Relaxed structures from a DFT study of these cases:
- the reaction Hf(acac)* + Hacac(g) → Hf(acac)2* + H* (on O) at a top Hf atom (originally bonded to 5 O) on bare amorphous HfO2
- a top Hf atom (originally bonded to 5 O) carrying 2 acac (the surface has 2 H on its O atoms) on bare amorphous HfO2
- a top Hf atom (originally bonded to 5 O) carrying 1 acac (the surface has 1 H on its O atoms) on bare amorphous HfO2

They can include metastable forms and reference structures, such as a clean host or a free molecule. Learned potentials proposed many of the starting structures, and made any amorphous part.

A slab (C10H22Hf28O63), relaxed in r2SCAN+rVV10 with the first 49 atoms held:
123
Lattice="11.0452 0 0 -0.3012 10.8186 0 0 0 30" pbc="T T F"
H 3.936 6.808 6
O 4.147 7.473 6.655
H 0.503 1.544 7.021
H 2.618 3.776 7.005
O 1.034 0.885 7.479
O 1.971 3.436 7.627
H 6.892 8.544 7.691
O 1.544 9.102 7.87
O 9.528 8.735 8.066
Hf 3.057 7.979 8.209
H 4.377 10.627 8.22
O 2.018 6.307 8.3
O 4.565 9.685 8.312
O 6.901 8.257 8.61
Hf -0.088 9.996 8.559
O 10.165 4.413 8.75
Hf 2.333 1.742 8.914
O 4.261 1.958 8.916
Hf 1.026 4.792 8.981
H 6.879 6.044 8.958
O 9.872 0.572 9.287
O 6.962 5.309 9.578
O 7.571 2.533 9.751
Hf 8.725 8.243 9.782
O 1.72 0.124 9.932
Hf 5.617 9.168 10.042
O 1.548 3.061 10.13
Hf 8.717 4.309 10.109
O 3.958 7.954 10.117
Hf 5.618 2.347 10.356
O 9.403 6.454 10.389
O 10.53 9.066 10.431
O 5.564 0.263 10.567
Hf 8.797 1.012 10.78
O 7.66 9.826 10.836
O 0.983 5.385 10.872
O 5.046 4.194 10.951
O 6.887 7.56 10.973
O 9.74 2.813 11.216
Hf 6.206 5.764 11.69
O 1.466 8.172 11.661
Hf 0.733 10.249 11.7
Hf -0.152 6.857 11.828
Hf 0.517 3.438 11.92
O 7.726 4.499 11.956
O 4.279 2.079 12.061
O 6.846 1.814 12.203
Hf 3.387 7.977 12.179
O 5.192 9.052 12.168
O 9.918 0.153 12.292
O 4.179 6.14 12.26
O 0.952 1.463 12.359
Hf 5.168 0.321 12.637
O 10.34 5.031 12.616
O 2.808 10.204 12.566
Hf 7.344 8.716 12.73
Hf 4.021 4.015 12.817
O 9.345 8.098 12.774
O 2.064 3.941 13.14
O 6.73 6.891 13.419
Hf 7.509 3.133 13.606
O 6.692 10.452 13.57
O 5.827 4.397 13.662
O 0.47 9.851 13.72
O 0.343 6.959 13.876
Hf 10.726 1.013 13.997
O -0.081 3.1 14.251
O 2.985 8.102 14.266
O 8.756 1.632 14.404
O 4.52 0.131 14.543
Hf 10.48 5.21 14.589
O 8.464 4.712 14.67
Hf 10.174 8.51 14.679
Hf 2.347 10.098 14.7
O 3.825 2.82 14.794
O 3.704 5.375 14.783
O 7.951 8.642 14.908
O 1.517 1.111 15.031
Hf 1.882 3.126 15.094
O 6.372 2.527 15.185
Hf 7.604 6.479 15.163
Hf 7.685 10.752 15.251
O 9.701 10.418 15.443
O 1.185 5.058 15.525
Hf 2.516 6.637 15.709
O 9.584 6.79 15.701
Hf 5.1 4.266 15.829
O 1.038 8.656 15.916
Hf 5.077 1.264 16.184
O 6.355 5.736 16.401
O 3.294 0.122 16.697
O 6.679 0.176 16.673
H 0.969 8.747 16.873
O 3.625 7.983 16.972
H 2.571 0.611 17.106
O 1.512 3.103 17.186
O 3.599 5.337 17.233
H 10.676 1.419 17.294
O 4.842 2.878 17.256
O 1.241 6.556 17.607
C 0.389 3.364 17.76
C 10.632 2.138 18.118
C 10.9 4.603 18.123
C 0.263 5.978 18.139
H 5.384 9.58 18.134
C 4.014 7.961 18.188
H 9.595 2.357 18.364
C 3.744 5.549 18.504
H 9.383 6.839 18.509
H 9.951 4.485 18.635
H 3.797 9.999 18.724
C 4.563 9.222 18.762
C 10.383 6.863 18.948
H 0.057 1.654 18.98
C 3.95 6.823 19.001
H 10.751 7.886 18.954
H 4.579 3.74 19.231
H 2.847 3.766 19.18
C 3.716 4.38 19.424
H 4.91 9.082 19.783
H 10.298 6.5 19.974
H 4.166 6.933 20.054
H 3.689 4.702 20.463

A slab (C10H22Hf28O63), relaxed in r2SCAN+rVV10 with the first 49 atoms held:
123
Lattice="11.0452 0 0 -0.3012 10.8186 0 0 0 30" pbc="T T F"
H 3.936 6.808 6
O 4.147 7.473 6.655
H 0.503 1.544 7.021
H 2.618 3.776 7.005
O 1.034 0.885 7.479
O 1.971 3.436 7.627
H 6.892 8.544 7.691
O 1.544 9.102 7.87
O 9.528 8.735 8.066
Hf 3.057 7.979 8.209
H 4.377 10.627 8.22
O 2.018 6.307 8.3
O 4.565 9.685 8.312
O 6.901 8.257 8.61
Hf -0.088 9.996 8.559
O 10.165 4.413 8.75
Hf 2.333 1.742 8.914
O 4.261 1.958 8.916
Hf 1.026 4.792 8.981
H 6.879 6.044 8.958
O 9.872 0.572 9.287
O 6.962 5.309 9.578
O 7.571 2.533 9.751
Hf 8.725 8.243 9.782
O 1.72 0.124 9.932
Hf 5.617 9.168 10.042
O 1.548 3.061 10.13
Hf 8.717 4.309 10.109
O 3.958 7.954 10.117
Hf 5.618 2.347 10.356
O 9.403 6.454 10.389
O 10.53 9.066 10.431
O 5.564 0.263 10.567
Hf 8.797 1.012 10.78
O 7.66 9.826 10.836
O 0.983 5.385 10.872
O 5.046 4.194 10.951
O 6.887 7.56 10.973
O 9.74 2.813 11.216
Hf 6.206 5.764 11.69
O 1.466 8.172 11.661
Hf 0.733 10.249 11.7
Hf -0.152 6.857 11.828
Hf 0.517 3.438 11.92
O 7.726 4.499 11.956
O 4.279 2.079 12.061
O 6.846 1.814 12.203
Hf 3.387 7.977 12.179
O 5.192 9.052 12.168
O 9.913 0.165 12.301
O 4.178 6.136 12.267
O 0.954 1.464 12.37
O 2.807 10.18 12.543
Hf 5.182 0.328 12.623
O 10.345 5.027 12.622
Hf 7.339 8.713 12.735
Hf 4.017 4.012 12.826
O 9.336 8.106 12.766
O 2.061 3.942 13.153
O 6.728 6.886 13.421
Hf 7.508 3.125 13.615
O 6.674 10.447 13.589
O 5.83 4.379 13.676
O 0.459 9.857 13.717
O 0.324 6.972 13.861
Hf 10.735 1.011 14.01
O -0.078 3.099 14.279
O 3.013 8.115 14.3
O 8.76 1.627 14.41
O 4.449 0.279 14.478
Hf 10.49 5.218 14.595
O 8.469 4.705 14.67
Hf 10.168 8.508 14.675
Hf 2.34 10.108 14.669
O 3.807 2.867 14.811
O 3.762 5.428 14.822
O 7.946 8.641 14.908
O 1.551 1.104 15.053
Hf 1.869 3.124 15.126
O 6.369 2.487 15.193
Hf 7.601 6.466 15.165
Hf 7.682 10.751 15.259
O 9.699 10.413 15.448
O 1.219 5.101 15.498
O 9.578 6.79 15.697
Hf 5.115 4.236 15.84
Hf 2.553 6.643 15.755
O 1.044 8.631 15.911
Hf 5.055 1.21 16.198
O 6.37 5.713 16.417
O 6.652 0.126 16.677
O 3.136 10.611 16.677
H 0.943 8.83 16.849
H 3.423 9.745 17.015
O 3.669 7.943 17.132
H 10.586 1.466 17.18
O 1.384 3.159 17.183
O 4.837 2.831 17.261
O 3.585 5.275 17.27
O 1.255 6.531 17.646
C 0.228 3.43 17.675
C 10.407 2.224 17.944
H 9.346 2.467 18
C 10.754 4.68 18.024
C 0.202 6.024 18.099
C 4.097 7.836 18.339
H 5.429 9.498 18.29
H 9.764 4.601 18.458
C 3.718 5.427 18.547
H 9.317 6.881 18.514
H 10.693 7.982 18.791
H 10.713 1.782 18.897
C 10.343 6.955 18.878
C 4.679 9.067 18.961
C 4.021 6.668 19.091
H 3.901 9.825 19.094
H 4.325 3.499 19.152
H 2.613 3.765 19.195
C 3.57 4.24 19.424
H 10.336 6.672 19.934
H 5.128 8.852 19.928
H 4.262 6.722 20.143
H 3.627 4.512 20.476

A slab (C10H22Hf28O63), relaxed in r2SCAN+rVV10 with the first 49 atoms held:
123
Lattice="11.0452 0 0 -0.3012 10.8186 0 0 0 30" pbc="T T F"
H 3.936 6.808 6
O 4.147 7.473 6.655
H 0.503 1.544 7.021
H 2.618 3.776 7.005
O 1.034 0.885 7.479
O 1.971 3.436 7.627
H 6.892 8.544 7.691
O 1.544 9.102 7.87
O 9.528 8.735 8.066
Hf 3.057 7.979 8.209
H 4.377 10.627 8.22
O 2.018 6.307 8.3
O 4.565 9.685 8.312
O 6.901 8.257 8.61
Hf -0.088 9.996 8.559
O 10.165 4.413 8.75
Hf 2.333 1.742 8.914
O 4.261 1.958 8.916
Hf 1.026 4.792 8.981
H 6.879 6.044 8.958
O 9.872 0.572 9.287
O 6.962 5.309 9.578
O 7.571 2.533 9.751
Hf 8.725 8.243 9.782
O 1.72 0.124 9.932
Hf 5.617 9.168 10.042
O 1.548 3.061 10.13
Hf 8.717 4.309 10.109
O 3.958 7.954 10.117
Hf 5.618 2.347 10.356
O 9.403 6.454 10.389
O 10.53 9.066 10.431
O 5.564 0.263 10.567
Hf 8.797 1.012 10.78
O 7.66 9.826 10.836
O 0.983 5.385 10.872
O 5.046 4.194 10.951
O 6.887 7.56 10.973
O 9.74 2.813 11.216
Hf 6.206 5.764 11.69
O 1.466 8.172 11.661
Hf 0.733 10.249 11.7
Hf -0.152 6.857 11.828
Hf 0.517 3.438 11.92
O 7.726 4.499 11.956
O 4.279 2.079 12.061
O 6.846 1.814 12.203
Hf 3.387 7.977 12.179
O 5.192 9.052 12.168
O 9.901 0.155 12.299
O 4.177 6.127 12.271
O 0.938 1.466 12.356
O 2.81 10.187 12.53
Hf 5.165 0.305 12.595
O 10.34 5.032 12.605
Hf 7.35 8.713 12.728
Hf 4.015 4.008 12.794
O 9.347 8.093 12.779
O 2.069 3.939 13.149
O 6.729 6.884 13.419
O 6.699 10.446 13.557
Hf 7.481 3.119 13.65
O 5.8 4.39 13.675
O 0.461 9.861 13.736
O 0.348 6.952 13.876
Hf 10.709 1.012 14.001
O 10.948 3.109 14.245
O 2.981 8.084 14.283
O 8.724 1.63 14.428
O 4.535 0.131 14.461
Hf 10.476 5.211 14.577
O 8.458 4.716 14.653
Hf 10.184 8.516 14.684
O 3.682 5.339 14.827
Hf 2.349 10.12 14.789
O 3.823 2.78 14.854
O 7.948 8.634 14.908
O 1.482 1.141 15.025
Hf 1.875 3.127 15.09
Hf 7.615 6.488 15.161
O 6.362 2.601 15.307
Hf 7.66 10.734 15.255
O 9.682 10.415 15.453
O 1.149 5.05 15.577
Hf 2.508 6.648 15.725
O 9.586 6.782 15.706
Hf 5.123 4.264 15.79
O 1.022 8.612 15.935
Hf 4.918 1.099 16.15
O 6.367 5.714 16.388
O 3.325 0.029 16.589
O 6.587 0.108 16.621
H 0.95 8.777 16.881
O 3.625 7.972 16.973
O 1.933 3.181 17.217
O 3.755 5.325 17.333
O 4.764 2.815 17.37
H 0.101 1.38 17.627
H 3.868 2.961 17.707
O 1.351 6.522 17.661
C 0.929 3.298 18.021
C 3.979 8.031 18.196
H 5.262 9.709 18.216
C 0.501 5.878 18.316
C 0.393 1.976 18.499
C 0.318 4.465 18.475
C 3.958 5.612 18.576
H 9.555 6.583 18.605
H 3.591 10.077 18.56
C 4.38 9.349 18.757
H 1.206 1.418 18.972
C 4.029 6.912 19.035
H 10.811 7.76 19.041
H 10.538 4.253 19.145
C 10.534 6.708 19.075
H 10.598 2.067 19.184
H 5.071 3.963 19.381
H 3.325 3.795 19.506
C 4.149 4.51 19.576
H 4.606 9.276 19.819
H 10.442 6.382 20.113
H 4.252 7.073 20.079
H 4.174 4.916 20.585

A slab (C10H22Hf28O63), relaxed in r2SCAN+rVV10 with the first 49 atoms held:
123
Lattice="11.0452 0 0 -0.3012 10.8186 0 0 0 30" pbc="T T F"
H 3.936 6.808 6
O 4.147 7.473 6.655
H 0.503 1.544 7.021
H 2.618 3.776 7.005
O 1.034 0.885 7.479
O 1.971 3.436 7.627
H 6.892 8.544 7.691
O 1.544 9.102 7.87
O 9.528 8.735 8.066
Hf 3.057 7.979 8.209
H 4.377 10.627 8.22
O 2.018 6.307 8.3
O 4.565 9.685 8.312
O 6.901 8.257 8.61
Hf -0.088 9.996 8.559
O 10.165 4.413 8.75
Hf 2.333 1.742 8.914
O 4.261 1.958 8.916
Hf 1.026 4.792 8.981
H 6.879 6.044 8.958
O 9.872 0.572 9.287
O 6.962 5.309 9.578
O 7.571 2.533 9.751
Hf 8.725 8.243 9.782
O 1.72 0.124 9.932
Hf 5.617 9.168 10.042
O 1.548 3.061 10.13
Hf 8.717 4.309 10.109
O 3.958 7.954 10.117
Hf 5.618 2.347 10.356
O 9.403 6.454 10.389
O 10.53 9.066 10.431
O 5.564 0.263 10.567
Hf 8.797 1.012 10.78
O 7.66 9.826 10.836
O 0.983 5.385 10.872
O 5.046 4.194 10.951
O 6.887 7.56 10.973
O 9.74 2.813 11.216
Hf 6.206 5.764 11.69
O 1.466 8.172 11.661
Hf 0.733 10.249 11.7
Hf -0.152 6.857 11.828
Hf 0.517 3.438 11.92
O 7.726 4.499 11.956
O 4.279 2.079 12.061
O 6.846 1.814 12.203
Hf 3.387 7.977 12.179
O 5.192 9.052 12.168
O 4.182 6.147 12.227
O 9.938 0.148 12.274
O 1.003 1.453 12.402
O 2.813 10.213 12.55
Hf 5.168 0.319 12.63
O 10.444 5.108 12.739
Hf 7.362 8.715 12.738
Hf 4.063 4.031 12.787
O 9.426 8.047 12.847
O 2.101 3.948 13.049
O 6.713 6.914 13.403
Hf 7.504 3.146 13.63
O 6.69 10.442 13.564
O 5.83 4.435 13.651
O 0.474 9.838 13.718
Hf 10.697 0.979 14.005
O 10.941 3.053 14.103
O 0.541 6.88 14.206
O 2.978 8.143 14.242
O 8.73 1.606 14.405
O 4.521 0.179 14.537
O 8.435 4.754 14.584
O 3.853 2.836 14.723
O 3.662 5.435 14.721
Hf 2.36 10.103 14.699
Hf 1.888 3.039 14.837
Hf 10.483 5.138 14.814
Hf 10.213 8.497 14.755
O 7.939 8.641 14.895
O 1.46 1.09 15.132
Hf 7.577 6.473 15.149
O 6.37 2.618 15.233
Hf 7.673 10.728 15.261
O 9.684 10.397 15.453
O 1.277 4.734 15.619
Hf 2.331 6.626 15.581
O 9.522 6.806 15.711
Hf 5 4.332 15.828
O 1.044 8.863 15.952
Hf 5.086 1.314 16.168
O 6.306 5.741 16.393
O 3.36 0.092 16.691
O 6.674 0.218 16.673
O 10.011 4.233 16.736
O 3.552 7.892 16.878
H 1.073 8.889 16.912
H 2.632 0.438 17.213
O 4.722 2.909 17.241
O 3.359 5.266 17.169
O 0.914 6.635 17.308
C 9.734 4.547 17.928
H 5.411 9.397 17.923
H 7.748 3.832 18.126
C 3.967 7.841 18.081
C 0.17 6.601 18.332
H 8.975 2.613 18.403
C 3.446 5.483 18.444
C 8.721 3.657 18.597
C 4.654 9.047 18.627
C 10.237 5.646 18.653
H 3.935 9.864 18.714
C 3.785 6.733 18.925
H -0.142 8.634 18.876
H 3.836 3.506 19.064
H 2.154 4.008 19.178
C 0.347 7.75 19.301
C 3.185 4.335 19.351
H 1.409 7.973 19.417
H 9.783 5.782 19.626
H 5.105 8.847 19.597
H 8.635 3.829 19.668
H 3.996 6.846 19.979
H -0.1 7.563 20.275
H 3.309 4.604 20.398

A slab (C10H22Hf28O63), relaxed in r2SCAN+rVV10 with the first 49 atoms held:
123
Lattice="11.0452 0 0 -0.3012 10.8186 0 0 0 30" pbc="T T F"
H 3.936 6.808 6
O 4.147 7.473 6.655
H 0.503 1.544 7.021
H 2.618 3.776 7.005
O 1.034 0.885 7.479
O 1.971 3.436 7.627
H 6.892 8.544 7.691
O 1.544 9.102 7.87
O 9.528 8.735 8.066
Hf 3.057 7.979 8.209
H 4.377 10.627 8.22
O 2.018 6.307 8.3
O 4.565 9.685 8.312
O 6.901 8.257 8.61
Hf -0.088 9.996 8.559
O 10.165 4.413 8.75
Hf 2.333 1.742 8.914
O 4.261 1.958 8.916
Hf 1.026 4.792 8.981
H 6.879 6.044 8.958
O 9.872 0.572 9.287
O 6.962 5.309 9.578
O 7.571 2.533 9.751
Hf 8.725 8.243 9.782
O 1.72 0.124 9.932
Hf 5.617 9.168 10.042
O 1.548 3.061 10.13
Hf 8.717 4.309 10.109
O 3.958 7.954 10.117
Hf 5.618 2.347 10.356
O 9.403 6.454 10.389
O 10.53 9.066 10.431
O 5.564 0.263 10.567
Hf 8.797 1.012 10.78
O 7.66 9.826 10.836
O 0.983 5.385 10.872
O 5.046 4.194 10.951
O 6.887 7.56 10.973
O 9.74 2.813 11.216
Hf 6.206 5.764 11.69
O 1.466 8.172 11.661
Hf 0.733 10.249 11.7
Hf -0.152 6.857 11.828
Hf 0.517 3.438 11.92
O 7.726 4.499 11.956
O 4.279 2.079 12.061
O 6.846 1.814 12.203
Hf 3.387 7.977 12.179
O 5.192 9.052 12.168
O 9.926 0.173 12.293
O 4.174 6.123 12.32
O 0.979 1.483 12.355
Hf 5.156 0.282 12.633
O 10.303 5.044 12.58
O 2.803 10.204 12.56
Hf 3.985 3.944 12.742
Hf 7.398 8.714 12.74
O 9.421 8.076 12.754
O 2.051 4.062 13.152
O 6.759 6.904 13.477
Hf 7.489 3.156 13.625
O 6.677 10.459 13.56
O 5.736 4.406 13.656
O 0.462 9.908 13.714
O 0.419 6.904 13.945
Hf 10.744 1.054 14.006
O 10.954 3.128 14.184
O 2.958 8.097 14.213
O 8.741 1.673 14.385
O 4.507 0.053 14.559
Hf 10.315 5.19 14.554
O 3.798 2.787 14.706
O 8.347 4.741 14.694
Hf 10.25 8.552 14.738
O 8.073 8.755 14.777
Hf 2.257 10.051 14.755
O 1.507 1.194 15.072
Hf 1.876 3.25 15.096
O 6.317 2.508 15.21
Hf 7.707 10.772 15.226
O 3.452 5.283 15.315
Hf 7.501 6.662 15.353
O 9.726 10.494 15.467
Hf 2.084 6.809 15.599
Hf 5.105 4.259 15.695
O 0.901 5.01 15.657
O 9.522 6.822 15.689
O 1.01 8.65 15.876
Hf 5.049 1.173 16.098
O 6.4 5.459 16.438
O 6.661 0.205 16.63
O 3.321 0.061 16.718
O 6.593 7.994 16.723
O 3.635 7.75 16.787
H 2.593 0.412 17.24
O 2.052 3.149 17.246
O 4.703 2.894 17.309
H 3.789 3.013 17.628
H 0.349 1.238 17.712
O 1.716 6.16 17.696
C 3.824 8.277 17.924
C 6.352 8.316 17.929
C 1.11 3.184 18.136
H 10.627 7.455 18.156
H 1.759 8.805 18.161
C 0.753 5.695 18.355
H 8.038 9.502 18.441
C 5.092 8.505 18.486
C 0.632 1.833 18.587
H 8.279 7.769 18.644
C 0.522 4.324 18.656
C 7.561 8.578 18.783
C 2.647 8.675 18.776
C 10.805 6.683 18.905
H 1.46 1.31 19.079
H 9.869 6.21 19.193
H 10.84 1.885 19.279
H 10.753 4.143 19.346
H 2.874 9.589 19.326
H 2.457 7.884 19.506
H 5.085 8.898 19.495
H 0.187 7.174 19.785
H 7.321 8.68 19.84

A slab (C10H22Hf28O63), relaxed in r2SCAN+rVV10 with the first 49 atoms held:
123
Lattice="11.0452 0 0 -0.3012 10.8186 0 0 0 30" pbc="T T F"
H 3.936 6.808 6
O 4.147 7.473 6.655
H 0.503 1.544 7.021
H 2.618 3.776 7.005
O 1.034 0.885 7.479
O 1.971 3.436 7.627
H 6.892 8.544 7.691
O 1.544 9.102 7.87
O 9.528 8.735 8.066
Hf 3.057 7.979 8.209
H 4.377 10.627 8.22
O 2.018 6.307 8.3
O 4.565 9.685 8.312
O 6.901 8.257 8.61
Hf -0.088 9.996 8.559
O 10.165 4.413 8.75
Hf 2.333 1.742 8.914
O 4.261 1.958 8.916
Hf 1.026 4.792 8.981
H 6.879 6.044 8.958
O 9.872 0.572 9.287
O 6.962 5.309 9.578
O 7.571 2.533 9.751
Hf 8.725 8.243 9.782
O 1.72 0.124 9.932
Hf 5.617 9.168 10.042
O 1.548 3.061 10.13
Hf 8.717 4.309 10.109
O 3.958 7.954 10.117
Hf 5.618 2.347 10.356
O 9.403 6.454 10.389
O 10.53 9.066 10.431
O 5.564 0.263 10.567
Hf 8.797 1.012 10.78
O 7.66 9.826 10.836
O 0.983 5.385 10.872
O 5.046 4.194 10.951
O 6.887 7.56 10.973
O 9.74 2.813 11.216
Hf 6.206 5.764 11.69
O 1.466 8.172 11.661
Hf 0.733 10.249 11.7
Hf -0.152 6.857 11.828
Hf 0.517 3.438 11.92
O 7.726 4.499 11.956
O 4.279 2.079 12.061
O 6.846 1.814 12.203
Hf 3.387 7.977 12.179
O 5.192 9.052 12.168
O 9.929 0.164 12.281
O 0.978 1.482 12.364
O 4.173 6.124 12.351
O 10.313 5.049 12.591
O 2.807 10.201 12.571
Hf 5.157 0.297 12.66
Hf 3.988 3.959 12.754
O 9.396 8.079 12.755
Hf 7.379 8.702 12.751
O 2.036 4.071 13.134
O 6.764 6.878 13.466
Hf 7.475 3.141 13.605
O 6.663 10.442 13.576
O 5.761 4.373 13.683
O 0.448 9.89 13.705
O 0.402 6.933 13.942
Hf 10.718 1.028 13.986
O 10.944 3.111 14.204
O 2.948 8.113 14.227
O 8.755 1.666 14.364
O 4.455 0.186 14.576
O 8.413 4.703 14.648
Hf 10.372 5.181 14.552
O 3.733 3.092 14.711
Hf 10.207 8.554 14.725
Hf 2.267 10.084 14.748
O 8.044 8.73 14.828
O 1.507 1.132 15.058
O 6.295 2.322 15.126
Hf 1.818 3.153 15.103
Hf 7.698 10.787 15.233
Hf 7.521 6.559 15.316
O 1.086 5.043 15.537
O 9.709 10.489 15.452
Hf 2.002 6.924 15.639
O 3.857 5.699 15.663
O 9.53 6.789 15.682
Hf 5.227 4.05 15.86
H 4.426 6.446 15.934
O 0.947 8.669 15.886
Hf 5.115 1.051 16.304
O 6.595 5.278 16.481
O 6.2 7.794 16.505
O 6.768 0.094 16.748
O 3.013 10.809 16.749
O 3.462 7.945 16.848
O 1.891 3.126 17.189
H 2.621 0.4 17.276
O 4.815 2.733 17.263
O 1.563 6.255 17.679
C 6.199 8.168 17.722
H 8.235 8.802 17.82
H 0.304 1.212 17.89
C 3.739 8.382 18.006
C 1.022 3.207 18.126
H 10.493 7.496 18.322
C 0.643 5.741 18.369
H 7.921 7.178 18.434
C 7.534 8.202 18.405
C 5.058 8.512 18.45
H 1.712 8.932 18.383
C 0.431 4.365 18.632
C 0.612 1.878 18.702
C 2.624 8.742 18.945
C 10.742 6.707 19.033
H 1.49 1.428 19.176
H 10.86 1.953 19.437
H 10.701 4.176 19.363
H 9.837 6.226 19.396
H 7.488 8.593 19.419
H 5.209 8.879 19.456
H 2.448 7.9 19.619
H 2.896 9.606 19.552
H 0.203 7.181 19.879

A slab (C10H22Hf28O63), relaxed in r2SCAN+rVV10 with the first 49 atoms held:
123
Lattice="11.0452 0 0 -0.3012 10.8186 0 0 0 30" pbc="T T F"
H 3.936 6.808 6
O 4.147 7.473 6.655
H 0.503 1.544 7.021
H 2.618 3.776 7.005
O 1.034 0.885 7.479
O 1.971 3.436 7.627
H 6.892 8.544 7.691
O 1.544 9.102 7.87
O 9.528 8.735 8.066
Hf 3.057 7.979 8.209
H 4.377 10.627 8.22
O 2.018 6.307 8.3
O 4.565 9.685 8.312
O 6.901 8.257 8.61
Hf -0.088 9.996 8.559
O 10.165 4.413 8.75
Hf 2.333 1.742 8.914
O 4.261 1.958 8.916
Hf 1.026 4.792 8.981
H 6.879 6.044 8.958
O 9.872 0.572 9.287
O 6.962 5.309 9.578
O 7.571 2.533 9.751
Hf 8.725 8.243 9.782
O 1.72 0.124 9.932
Hf 5.617 9.168 10.042
O 1.548 3.061 10.13
Hf 8.717 4.309 10.109
O 3.958 7.954 10.117
Hf 5.618 2.347 10.356
O 9.403 6.454 10.389
O 10.53 9.066 10.431
O 5.564 0.263 10.567
Hf 8.797 1.012 10.78
O 7.66 9.826 10.836
O 0.983 5.385 10.872
O 5.046 4.194 10.951
O 6.887 7.56 10.973
O 9.74 2.813 11.216
Hf 6.206 5.764 11.69
O 1.466 8.172 11.661
Hf 0.733 10.249 11.7
Hf -0.152 6.857 11.828
Hf 0.517 3.438 11.92
O 7.726 4.499 11.956
O 4.279 2.079 12.061
O 6.846 1.814 12.203
Hf 3.387 7.977 12.179
O 5.192 9.052 12.168
O 9.908 0.156 12.29
O 4.186 6.134 12.319
O 0.947 1.469 12.358
Hf 5.161 0.288 12.648
O 10.337 5.031 12.617
O 2.818 10.197 12.551
Hf 7.386 8.703 12.742
Hf 4.012 3.939 12.796
O 9.372 8.081 12.806
O 2.064 3.944 13.153
O 6.725 6.887 13.432
Hf 7.489 3.13 13.622
O 6.684 10.426 13.586
O 5.789 4.397 13.672
O 0.467 9.884 13.699
O 0.408 6.931 13.874
Hf 10.715 1.01 13.992
H 4.3 6.219 14.168
O 3.055 8.139 14.244
O 10.952 3.1 14.259
O 8.737 1.621 14.403
O 4.471 0.256 14.54
Hf 10.492 5.198 14.587
O 8.466 4.709 14.655
Hf 2.305 10.078 14.732
O 3.775 3.013 14.839
Hf 10.309 8.515 14.765
O 3.858 5.715 14.87
O 7.956 8.629 14.941
O 1.518 1.103 15.039
Hf 1.824 3.108 15.149
O 6.343 2.53 15.204
Hf 7.634 6.489 15.175
Hf 7.704 10.714 15.259
O 9.718 10.423 15.437
O 1.26 5.084 15.467
O 9.616 6.772 15.683
Hf 2.267 6.858 15.746
O 1.082 8.625 15.833
Hf 5.118 4.253 15.911
Hf 5.115 1.212 16.238
O 6.406 5.71 16.426
O 3.384 0.005 16.702
O 6.712 0.144 16.698
O 3.616 7.822 17.033
H 10.397 1.419 17.154
O 1.166 3.108 17.166
O 3.489 5.127 17.199
O 4.913 2.831 17.312
H 2.717 0.126 17.384
H 9.05 2.528 17.567
C -0.018 3.427 17.555
O 1.149 6.447 17.635
C 10.089 2.264 17.769
C 10.521 4.7 17.845
C 0.028 6.016 17.994
H 9.491 4.656 18.183
C 4.033 7.715 18.235
H 5.435 9.308 18.152
H 10.384 8.002 18.314
C 3.572 5.31 18.477
H 9.143 6.758 18.677
C 10.202 7.008 18.722
H 10.155 1.946 18.815
C 4.667 8.929 18.83
H 3.92 9.722 18.915
C 3.901 6.556 19.002
H 2.356 3.738 19.147
H 4.061 3.374 19.16
C 3.335 4.158 19.386
H 10.506 7.021 19.774
H 5.097 8.725 19.808
H 4.108 6.622 20.061
H 3.379 4.455 20.432
